Relaxed surfaces of Rh (R3m)

Miller indices refer to the conventional cell with roughly a = 5.4 Å, c = 96.9 Å. A slab's termination, or an adsorbate's site, needn't be the most stable one. Unless it was free, the lattice is the bulk crystal's, which may come from another functional.

A (1 0 -1 10) slab (Rh171), relaxed in r2SCAN with the first 63 atoms held:
171
Lattice="5.3664 0 0 0 35.8068 0 0 0 26.7673" pbc="T T F"
Rh 2.683 2.237 11.089
Rh 0 2.258 11.075
Rh 1.342 14.502 11.217
Rh 4.024 14.502 11.217
Rh 0 26.701 11.377
Rh 2.683 26.753 11.36
Rh 0 4.907 11.526
Rh 2.683 4.91 11.523
Rh 1.342 17.153 11.663
Rh 4.025 17.153 11.663
Rh 0 29.352 11.778
Rh 2.683 29.424 11.789
Rh 0 7.556 11.973
Rh 2.683 7.567 11.967
Rh 1.341 19.803 12.109
Rh 4.025 19.803 12.109
Rh 1.396 33.817 12.293
Rh 3.971 33.817 12.293
Rh 0 10.208 12.419
Rh 2.683 10.208 12.418
Rh 0 31.784 12.374
Rh 1.342 22.451 12.557
Rh 4.024 22.451 12.557
Rh 1.333 0.615 12.732
Rh 4.033 0.615 12.732
Rh 0 12.859 12.863
Rh 2.683 12.855 12.867
Rh 1.348 25.105 13.006
Rh 4.019 25.105 13.006
Rh 1.344 3.266 13.174
Rh 4.022 3.266 13.174
Rh 0 15.51 13.311
Rh 2.683 15.507 13.312
Rh 1.348 27.753 13.446
Rh 4.019 27.753 13.446
Rh 1.341 5.916 13.619
Rh 4.026 5.916 13.619
Rh 0 18.158 13.758
Rh 2.683 18.156 13.759
Rh 1.377 30.383 13.928
Rh 3.99 30.383 13.928
Rh 1.341 8.561 14.068
Rh 4.025 8.561 14.068
Rh 0 20.805 14.206
Rh 2.683 20.809 14.205
Rh 2.683 34.781 14.303
Rh 0 34.758 14.384
Rh 1.342 11.214 14.513
Rh 4.025 11.214 14.513
Rh 0 23.456 14.653
Rh 2.683 23.461 14.65
Rh 0 1.614 14.814
Rh 2.683 1.643 14.81
Rh 1.343 13.865 14.96
Rh 4.024 13.865 14.96
Rh 0 26.126 15.09
Rh 2.683 26.105 15.092
Rh 0 4.247 15.279
Rh 2.683 4.269 15.265
Rh 1.341 16.513 15.407
Rh 4.025 16.513 15.407
Rh 0 28.763 15.55
Rh 2.683 28.712 15.567
Rh 2.683 24.746 7.311
Rh 0 24.754 7.327
Rh 0 2.902 7.476
Rh 2.683 2.9 7.473
Rh 1.341 15.15 7.612
Rh 4.025 15.15 7.612
Rh 0 27.391 7.746
Rh 2.683 27.377 7.733
Rh 0 5.539 7.872
Rh 2.683 5.535 7.874
Rh 1.342 17.789 8.011
Rh 4.025 17.789 8.011
Rh 2.683 29.835 8.099
Rh 1.271 31.825 8.188
Rh 4.096 31.825 8.188
Rh 0 8.172 8.3
Rh 2.683 8.173 8.3
Rh 1.342 20.424 8.438
Rh 4.025 20.424 8.438
Rh 1.367 34.375 8.639
Rh 3.999 34.375 8.639
Rh 0 10.837 8.744
Rh 2.683 10.836 8.745
Rh 1.341 23.06 8.773
Rh 4.025 23.06 8.773
Rh 1.338 1.207 8.952
Rh 4.029 1.207 8.952
Rh 0 13.465 9.089
Rh 2.683 13.466 9.087
Rh 1.338 25.746 9.298
Rh 4.029 25.746 9.298
Rh 1.344 3.9 9.452
Rh 4.022 3.9 9.452
Rh 0 16.151 9.593
Rh 2.683 16.152 9.592
Rh 1.327 28.433 9.77
Rh 4.039 28.433 9.77
Rh 1.342 6.562 9.886
Rh 4.025 6.562 9.886
Rh 0 18.814 10.025
Rh 2.683 18.816 10.025
Rh 0 32.752 10.133
Rh 2.683 32.692 10.244
Rh 1.341 9.206 10.313
Rh 4.026 9.206 10.313
Rh 0 21.462 10.447
Rh 2.683 21.464 10.446
Rh 2.683 35.437 10.628
Rh 0 35.454 10.609
Rh 1.342 11.865 10.752
Rh 4.025 11.865 10.752
Rh 0 24.076 10.904
Rh 2.683 24.097 10.903
Rh 0 6.927 15.708
Rh 2.683 6.928 15.706
Rh 1.341 19.168 15.864
Rh 4.025 19.168 15.864
Rh 2.683 31.35 15.939
Rh 0 31.416 15.919
Rh 0 9.56 16.186
Rh 2.683 9.559 16.186
Rh 1.343 21.792 16.322
Rh 4.024 21.792 16.322
Rh 1.279 0.017 16.505
Rh 4.087 0.017 16.505
Rh 0 12.215 16.619
Rh 2.683 12.217 16.618
Rh 2.683 33.8 16.634
Rh 1.34 24.439 16.737
Rh 4.026 24.439 16.737
Rh 1.345 2.638 16.886
Rh 4.021 2.638 16.886
Rh 0 14.858 17.046
Rh 2.683 14.858 17.047
Rh 1.335 27.105 17.17
Rh 4.031 27.105 17.17
Rh 1.341 5.298 17.321
Rh 4.026 5.298 17.321
Rh 0 17.516 17.479
Rh 2.683 17.515 17.479
Rh 1.334 29.781 17.653
Rh 4.032 29.781 17.653
Rh 1.342 7.955 17.84
Rh 4.025 7.955 17.84
Rh 0 20.2 17.994
Rh 2.683 20.201 17.991
Rh 1.248 32.286 17.974
Rh 4.119 32.286 17.974
Rh 1.342 10.59 18.192
Rh 4.024 10.59 18.192
Rh 0 22.841 18.325
Rh 2.683 22.841 18.328
Rh 0 1.106 18.511
Rh 2.683 1.072 18.491
Rh 1.341 13.248 18.633
Rh 4.025 13.248 18.633
Rh 0 25.477 18.75
Rh 2.683 25.464 18.752
Rh 0 3.675 18.919
Rh 2.683 3.667 18.908
Rh 1.341 15.881 19.063
Rh 4.025 15.881 19.063
Rh 0 28.121 19.147
Rh 2.683 28.128 19.127
Rh 0 6.261 19.328
Rh 2.683 6.257 19.332
Rh 1.342 18.513 19.464
Rh 4.024 18.513 19.464

A (1 0 -1 16) slab (Rh171), relaxed in r2SCAN with the first 65 atoms held:
171
Lattice="5.3664 0 0 0 40.7003 0 0 0 25.2858" pbc="T T F"
Rh 1.341 9.981 10.633
Rh 4.026 9.981 10.633
Rh 1.344 7.296 10.743
Rh 4.022 7.296 10.743
Rh 1.333 4.61 10.856
Rh 4.033 4.61 10.856
Rh 1.396 1.971 10.963
Rh 3.971 1.971 10.963
Rh 0 38.196 11.379
Rh 2.683 38.269 11.374
Rh 0 -0.001 11.461
Rh 0 35.52 11.532
Rh 2.683 35.566 11.505
Rh 0 32.871 11.603
Rh 2.683 32.891 11.597
Rh 0 30.193 11.716
Rh 2.683 30.189 11.72
Rh 0 27.505 11.826
Rh 2.683 27.502 11.829
Rh 0 24.818 11.936
Rh 2.683 24.82 11.935
Rh 0 22.133 12.044
Rh 2.683 22.136 12.042
Rh 0 19.446 12.154
Rh 2.683 19.45 12.15
Rh 0 16.765 12.26
Rh 2.683 16.764 12.261
Rh 0 14.087 12.363
Rh 2.683 14.077 12.371
Rh 0 11.395 12.475
Rh 2.683 11.393 12.479
Rh 0 8.69 12.601
Rh 2.683 8.708 12.583
Rh 2.683 3.329 12.732
Rh 0 6.017 12.688
Rh 2.683 6.045 12.678
Rh 0 3.322 12.816
Rh 1.348 36.975 13.339
Rh 4.019 36.975 13.339
Rh 1.377 39.648 13.27
Rh 3.99 39.648 13.27
Rh 1.348 34.293 13.455
Rh 4.019 34.293 13.455
Rh 1.342 31.603 13.562
Rh 4.024 31.603 13.562
Rh 1.341 28.92 13.669
Rh 4.025 28.92 13.669
Rh 1.342 26.235 13.778
Rh 4.025 26.235 13.778
Rh 1.342 23.549 13.887
Rh 4.024 23.549 13.887
Rh 1.341 20.866 13.995
Rh 4.026 20.866 13.995
Rh 1.342 18.18 14.103
Rh 4.025 18.18 14.103
Rh 1.342 15.492 14.214
Rh 4.024 15.492 14.214
Rh 1.342 12.811 14.32
Rh 4.024 12.811 14.32
Rh 1.339 10.126 14.43
Rh 4.028 10.126 14.43
Rh 1.35 7.441 14.542
Rh 4.016 7.441 14.542
Rh 1.287 4.801 14.649
Rh 4.079 4.801 14.649
Rh 1.389 1.95 7.331
Rh 3.977 1.95 7.331
Rh 2.683 37.957 7.74
Rh 0 35.359 7.796
Rh 2.683 35.368 7.814
Rh 0 32.705 7.896
Rh 2.683 32.724 7.901
Rh 0 30.043 8.003
Rh 2.683 30.03 7.995
Rh 2.683 27.348 8.108
Rh 0 27.351 8.109
Rh 0 24.667 8.217
Rh 2.683 24.667 8.218
Rh 0 21.984 8.327
Rh 2.683 21.983 8.326
Rh 0 19.303 8.435
Rh 2.683 19.301 8.434
Rh 0 16.623 8.536
Rh 2.683 16.622 8.536
Rh 0 13.94 8.649
Rh 2.683 13.94 8.647
Rh 0 11.257 8.761
Rh 2.683 11.254 8.761
Rh 0 3.405 8.911
Rh 0 8.582 8.867
Rh 2.683 8.571 8.87
Rh 0 0.756 8.976
Rh 2.683 3.262 8.995
Rh 0 5.93 8.982
Rh 2.683 5.89 8.986
Rh 1.362 39.415 9.388
Rh 4.004 39.415 9.388
Rh 1.318 36.79 9.548
Rh 4.049 36.79 9.548
Rh 1.336 34.12 9.676
Rh 4.03 34.12 9.676
Rh 1.345 31.443 9.765
Rh 4.022 31.443 9.765
Rh 1.341 28.766 9.87
Rh 4.025 28.766 9.87
Rh 1.342 26.083 9.98
Rh 4.025 26.083 9.98
Rh 1.342 23.4 10.088
Rh 4.025 23.4 10.088
Rh 1.341 20.715 10.198
Rh 4.025 20.715 10.198
Rh 1.341 18.03 10.303
Rh 4.025 18.03 10.303
Rh 1.342 15.35 10.412
Rh 4.025 15.35 10.412
Rh 1.343 12.665 10.516
Rh 4.024 12.665 10.516
Rh 2.683 40.686 11.278
Rh 0 1.136 14.265
Rh 2.683 0.239 15.039
Rh 2.683 2.812 15.139
Rh 2.683 38.309 15.198
Rh 0 38.386 15.18
Rh 0 35.698 15.311
Rh 2.683 35.681 15.319
Rh 0 33.028 15.403
Rh 2.683 33.006 15.41
Rh 0 30.33 15.513
Rh 2.683 30.327 15.516
Rh 0 27.651 15.627
Rh 2.683 27.654 15.627
Rh 0 24.971 15.733
Rh 2.683 24.968 15.731
Rh 0 22.279 15.844
Rh 2.683 22.277 15.844
Rh 0 16.927 16.046
Rh 2.683 16.929 16.046
Rh 0 19.598 15.954
Rh 2.683 19.599 15.955
Rh 0 14.23 16.131
Rh 2.683 14.23 16.132
Rh 0 8.868 16.307
Rh 2.683 8.865 16.3
Rh 0 11.487 16.287
Rh 2.683 11.485 16.292
Rh 0 6.231 16.402
Rh 2.683 6.211 16.404
Rh 1.193 1.545 16.643
Rh 4.174 1.545 16.643
Rh 1.287 39.747 16.89
Rh 4.079 39.747 16.89
Rh 1.333 37.087 17.082
Rh 4.033 37.087 17.082
Rh 1.339 34.397 17.187
Rh 4.028 34.397 17.187
Rh 1.34 31.738 17.279
Rh 4.027 31.738 17.279
Rh 1.34 29.066 17.389
Rh 4.027 29.066 17.389
Rh 1.343 26.379 17.498
Rh 4.023 26.379 17.498
Rh 1.342 23.699 17.602
Rh 4.025 23.699 17.602
Rh 1.341 21.015 17.716
Rh 4.025 21.015 17.716
Rh 1.341 18.316 17.821
Rh 4.025 18.316 17.821
Rh 1.342 15.644 17.909
Rh 4.025 15.644 17.909
Rh 1.341 12.978 17.963
Rh 4.025 12.978 17.963

A (1 0 -1 13) slab (Rh171), relaxed in r2SCAN with the first 61 atoms held:
171
Lattice="5.3664 0 0 -2.6832 38.0489 0 0 0 26.0319" pbc="T T F"
Rh 0 6.099 10.959
Rh 2.683 6.078 10.976
Rh 0 8.781 11.116
Rh 2.683 8.784 11.113
Rh 0 11.463 11.269
Rh 2.683 11.473 11.262
Rh 0 14.147 11.42
Rh 2.683 14.148 11.419
Rh 0 16.832 11.57
Rh 2.683 16.828 11.573
Rh 0 19.516 11.722
Rh 2.683 19.513 11.724
Rh 0 22.197 11.876
Rh 2.683 22.195 11.877
Rh 0 24.877 12.03
Rh 2.683 24.881 12.028
Rh 0 27.562 12.182
Rh 2.683 27.566 12.178
Rh 2.683 30.243 12.326
Rh 0 30.263 12.321
Rh 0 32.935 12.489
Rh 2.683 32.886 12.511
Rh 1.396 2.01 12.638
Rh 3.971 2.01 12.638
Rh 0 35.638 12.62
Rh 2.683 35.564 12.618
Rh 1.333 4.647 12.787
Rh 4.033 4.647 12.787
Rh 0 -0.001 12.943
Rh 1.344 7.331 12.935
Rh 4.022 7.331 12.935
Rh 1.341 10.014 13.086
Rh 4.026 10.014 13.086
Rh 1.341 12.692 13.24
Rh 4.025 12.692 13.24
Rh 1.342 15.378 13.391
Rh 4.025 15.378 13.391
Rh 1.343 18.062 13.543
Rh 4.024 18.062 13.543
Rh -1.341 20.743 13.696
Rh 1.341 20.743 13.696
Rh -1.341 23.427 13.847
Rh 1.341 23.427 13.847
Rh -1.342 26.11 13.999
Rh 1.342 26.11 13.999
Rh -1.341 28.791 14.152
Rh 1.341 28.791 14.152
Rh -1.336 31.478 14.306
Rh 1.336 31.478 14.306
Rh 2.683 3.19 14.53
Rh -1.336 34.159 14.451
Rh 1.336 34.159 14.451
Rh 0 3.175 14.613
Rh -1.307 36.826 14.641
Rh 1.307 36.826 14.641
Rh 0 5.869 14.746
Rh 2.683 5.898 14.74
Rh 0 8.538 14.919
Rh 2.683 8.558 14.902
Rh 0 11.243 15.056
Rh 2.683 11.24 15.059
Rh -0.001 6.348 7.308
Rh 2.685 6.342 7.306
Rh -0.001 9.004 7.416
Rh 2.685 9.001 7.416
Rh 0.001 11.666 7.548
Rh 2.684 11.665 7.55
Rh 0 14.362 7.699
Rh 2.683 14.362 7.699
Rh 0 17.047 7.858
Rh 2.684 17.047 7.86
Rh -0.001 19.723 8.012
Rh 2.683 19.724 8.011
Rh 0 22.408 8.162
Rh 2.683 22.407 8.162
Rh -0.001 25.096 8.316
Rh 2.683 25.098 8.314
Rh 0 27.778 8.47
Rh 2.684 27.792 8.476
Rh -0.001 30.456 8.622
Rh 2.684 30.462 8.628
Rh -0.001 33.153 8.801
Rh 2.68 33.164 8.807
Rh -1.42 37.617 8.81
Rh 1.419 37.646 8.783
Rh 1.361 2.166 8.937
Rh 3.997 2.178 8.934
Rh 1.341 4.824 8.948
Rh 0.02 35.65 8.907
Rh 4.029 4.823 8.964
Rh 1.343 7.552 9.168
Rh 4.022 7.552 9.171
Rh 1.342 10.242 9.305
Rh 4.025 10.243 9.304
Rh 1.341 12.912 9.438
Rh 4.026 12.913 9.438
Rh 1.342 15.591 9.592
Rh 4.025 15.592 9.593
Rh 1.341 18.278 9.753
Rh 4.024 18.278 9.753
Rh -1.342 20.963 9.9
Rh 1.341 20.962 9.9
Rh -1.342 23.647 10.051
Rh 1.342 23.648 10.051
Rh -1.343 26.333 10.205
Rh 1.342 26.332 10.205
Rh -1.34 29.024 10.364
Rh 1.339 29.021 10.363
Rh -1.347 31.709 10.515
Rh 1.346 31.704 10.512
Rh -0.009 0.758 10.626
Rh 2.677 0.674 10.722
Rh -1.351 34.424 10.706
Rh 1.358 34.421 10.711
Rh 2.678 3.436 10.801
Rh 0.004 3.465 10.782
Rh 4.028 1.168 15.061
Rh 0 13.906 15.232
Rh 2.683 13.906 15.232
Rh 0 16.599 15.366
Rh 2.683 16.6 15.366
Rh 0 19.289 15.518
Rh 2.684 19.287 15.519
Rh 0 21.974 15.669
Rh 2.683 21.973 15.669
Rh 0 24.653 15.82
Rh 2.682 24.654 15.823
Rh 0 27.333 15.974
Rh 2.684 27.33 15.973
Rh -0.001 30.007 16.126
Rh 2.684 30.01 16.122
Rh 0.005 32.673 16.268
Rh 2.679 32.693 16.256
Rh 2.705 35.339 16.444
Rh 0.009 35.278 16.459
Rh 1.299 4.43 16.575
Rh 4.041 4.419 16.603
Rh 1.344 7.097 16.688
Rh 4.022 7.085 16.69
Rh -0.044 37.854 16.71
Rh 0.137 0.01 16.76
Rh 1.34 9.796 16.836
Rh 4.025 9.79 16.836
Rh 2.576 2.325 16.953
Rh 1.341 12.502 17.058
Rh 4.026 12.501 17.06
Rh 1.341 15.159 17.109
Rh 4.024 15.159 17.108
Rh 1.341 17.842 17.255
Rh 4.025 17.841 17.255
Rh -1.342 20.528 17.407
Rh 1.342 20.527 17.407
Rh -1.341 23.208 17.561
Rh 1.341 23.208 17.561
Rh -1.342 25.884 17.714
Rh 1.341 25.888 17.713
Rh -1.345 28.559 17.867
Rh 1.343 28.561 17.866
Rh -1.339 31.231 18.015
Rh 1.348 31.217 18.024
Rh -1.351 33.842 18.194
Rh 1.363 33.867 18.187
Rh 0.001 5.727 18.449
Rh 1.394 36.491 18.37
Rh 4.039 1.027 18.453
Rh 2.674 5.71 18.45
Rh -1.32 36.407 18.452
Rh -0.001 8.344 18.59
Rh 2.683 8.345 18.587
Rh 0 10.972 18.722
Rh 2.683 10.973 18.724

A (1 0 -1 13) slab (Rh171), relaxed in r2SCAN with the first 65 atoms held:
171
Lattice="5.3664 0 0 -2.6832 38.0489 0 0 0 26.0234" pbc="T T F"
Rh 0 6.099 10.811
Rh 2.683 6.078 10.827
Rh 0 8.781 10.967
Rh 2.683 8.784 10.964
Rh 0 11.463 11.12
Rh 2.683 11.473 11.113
Rh 0 14.147 11.271
Rh 2.683 14.148 11.27
Rh 0 16.832 11.421
Rh 2.683 16.828 11.425
Rh 0 19.516 11.573
Rh 2.683 19.513 11.575
Rh 0 22.197 11.727
Rh 2.683 22.195 11.728
Rh 0 24.877 11.881
Rh 2.683 24.881 11.879
Rh 0 27.562 12.033
Rh 2.683 27.566 12.029
Rh 2.683 30.243 12.177
Rh 0 30.263 12.173
Rh 0 32.935 12.34
Rh 2.683 32.886 12.362
Rh 1.396 2.01 12.489
Rh 3.971 2.01 12.489
Rh 0 35.638 12.472
Rh 2.683 35.564 12.469
Rh 1.333 4.647 12.639
Rh 4.033 4.647 12.639
Rh 0 -0.001 12.794
Rh 1.344 7.331 12.786
Rh 4.022 7.331 12.786
Rh 1.341 10.014 12.937
Rh 4.026 10.014 12.937
Rh 1.341 12.692 13.091
Rh 4.025 12.692 13.091
Rh 1.342 15.378 13.242
Rh 4.025 15.378 13.242
Rh 1.343 18.062 13.394
Rh 4.024 18.062 13.394
Rh -1.341 20.743 13.547
Rh 1.341 20.743 13.547
Rh -1.341 23.427 13.698
Rh 1.341 23.427 13.698
Rh -1.342 26.11 13.85
Rh 1.342 26.11 13.85
Rh -1.341 28.791 14.003
Rh 1.341 28.791 14.003
Rh -1.336 31.478 14.157
Rh 1.336 31.478 14.157
Rh -1.336 34.159 14.302
Rh 1.336 34.159 14.302
Rh 2.683 3.19 14.381
Rh 0 3.175 14.464
Rh -1.307 36.826 14.492
Rh 1.307 36.826 14.492
Rh 0 5.869 14.598
Rh 2.683 5.898 14.591
Rh 0 8.538 14.77
Rh 2.683 8.558 14.754
Rh 0 11.243 14.907
Rh 2.683 11.24 14.91
Rh 0 13.933 15.056
Rh 2.683 13.923 15.064
Rh 0 16.608 15.214
Rh 2.683 16.607 15.214
Rh 0 9.012 7.324
Rh 2.686 9.014 7.321
Rh 0.001 11.679 7.418
Rh 2.684 11.68 7.418
Rh 2.684 14.35 7.55
Rh 0.001 14.35 7.551
Rh 0 17.044 7.704
Rh 2.683 17.045 7.705
Rh 0 19.727 7.864
Rh 2.683 19.727 7.864
Rh 0 22.409 8.013
Rh 2.683 22.408 8.012
Rh 0 25.095 8.166
Rh 2.683 25.097 8.165
Rh -0.001 27.778 8.321
Rh 2.684 27.79 8.327
Rh 0 30.455 8.474
Rh 2.683 30.461 8.479
Rh -0.001 33.14 8.647
Rh 1.415 37.634 8.634
Rh 2.681 33.161 8.655
Rh 0.033 35.631 8.745
Rh -1.419 37.588 8.674
Rh 1.359 2.152 8.795
Rh 4.002 2.176 8.788
Rh 1.34 4.857 8.923
Rh 4.027 4.853 8.929
Rh 1.346 7.501 8.975
Rh 4.023 7.503 8.977
Rh 1.343 10.235 9.175
Rh 4.026 10.237 9.173
Rh 1.341 12.926 9.305
Rh 4.026 12.926 9.306
Rh 1.342 15.594 9.442
Rh 4.025 15.593 9.442
Rh 1.342 18.274 9.597
Rh 4.025 18.274 9.597
Rh -1.342 20.962 9.754
Rh 1.342 20.963 9.754
Rh -1.342 23.647 9.902
Rh 1.342 23.647 9.902
Rh -1.343 26.33 10.055
Rh 1.341 26.33 10.055
Rh -1.339 29.021 10.215
Rh 1.339 29.019 10.215
Rh -1.348 31.708 10.365
Rh 1.346 31.704 10.365
Rh -0.007 0.739 10.467
Rh 2.678 0.661 10.577
Rh -1.353 34.425 10.554
Rh 1.356 34.416 10.565
Rh 0.004 3.436 10.655
Rh 2.68 3.413 10.668
Rh 4.029 1.138 14.839
Rh 0 19.291 15.368
Rh 2.684 19.29 15.368
Rh 0 21.973 15.522
Rh 2.684 21.972 15.522
Rh 0 24.651 15.672
Rh 2.682 24.65 15.673
Rh 0 27.336 15.826
Rh 2.684 27.333 15.824
Rh -0.001 30.006 15.98
Rh 2.683 30.007 15.976
Rh 0.004 32.672 16.109
Rh 2.683 32.669 16.097
Rh 0.001 35.313 16.315
Rh 2.693 35.334 16.291
Rh 1.371 1.997 16.437
Rh 1.346 4.45 16.439
Rh 4.019 4.413 16.444
Rh 1.344 7.147 16.557
Rh 4.023 7.109 16.551
Rh 0.015 37.91 16.631
Rh 1.341 9.808 16.709
Rh 4.025 9.798 16.71
Rh -2.66 37.943 16.671
Rh 1.341 12.475 16.856
Rh 4.025 12.478 16.855
Rh 4.028 2.065 17.148
Rh 1.341 15.201 17.055
Rh 4.025 15.2 17.052
Rh 1.341 17.848 17.104
Rh 4.025 17.847 17.105
Rh -1.342 20.526 17.259
Rh 1.342 20.524 17.259
Rh -1.342 23.209 17.413
Rh 1.342 23.208 17.413
Rh -1.342 25.884 17.562
Rh 1.342 25.886 17.562
Rh -1.344 28.553 17.721
Rh 1.342 28.553 17.72
Rh -1.34 31.233 17.871
Rh 1.345 31.228 17.871
Rh -1.351 33.833 18.034
Rh 1.358 33.831 18.04
Rh 0.002 5.722 18.276
Rh 2.681 5.718 18.28
Rh -1.33 36.383 18.298
Rh 1.355 36.401 18.276
Rh -0.003 8.372 18.46
Rh 2.687 8.372 18.461
Rh -0.001 11.02 18.61
Rh 2.685 11.019 18.608
Rh 0 13.691 18.713
Rh 2.683 13.693 18.713
